Relaxed crystal structures

Sc5Si4 (Pnma), relaxed in PBEsol:
{"group": "Pnma", "cell": {"a": 6.86, "b": 13.51, "c": 7.149}, "sites": [["Sc", "4c", 0.1592, 0.25, 0.0052], ["Sc", "8d", 0.0134, 0.5963, 0.6799], ["Sc", "8d", 0.1706, 0.6255, 0.1767], ["Si", "4c", 0.03, 0.25, 0.6033], ["Si", "4c", 0.2833, 0.25, 0.3641], ["Si", "8d", 0.1611, 0.0389, 0.9682]]}

Y5Pb4 (Cmce), relaxed in r2SCAN:
{"group": "Cmce", "cell": {"a": 15.65, "b": 8.269, "c": 8.251}, "sites": [["Y", "4a", 0, 0, 0], ["Y", "16g", 0.1369, 0.1659, 0.3364], ["Pb", "8d", 0.2048, 0, 0], ["Pb", "8f", 0, 0.1391, 0.6395]]}
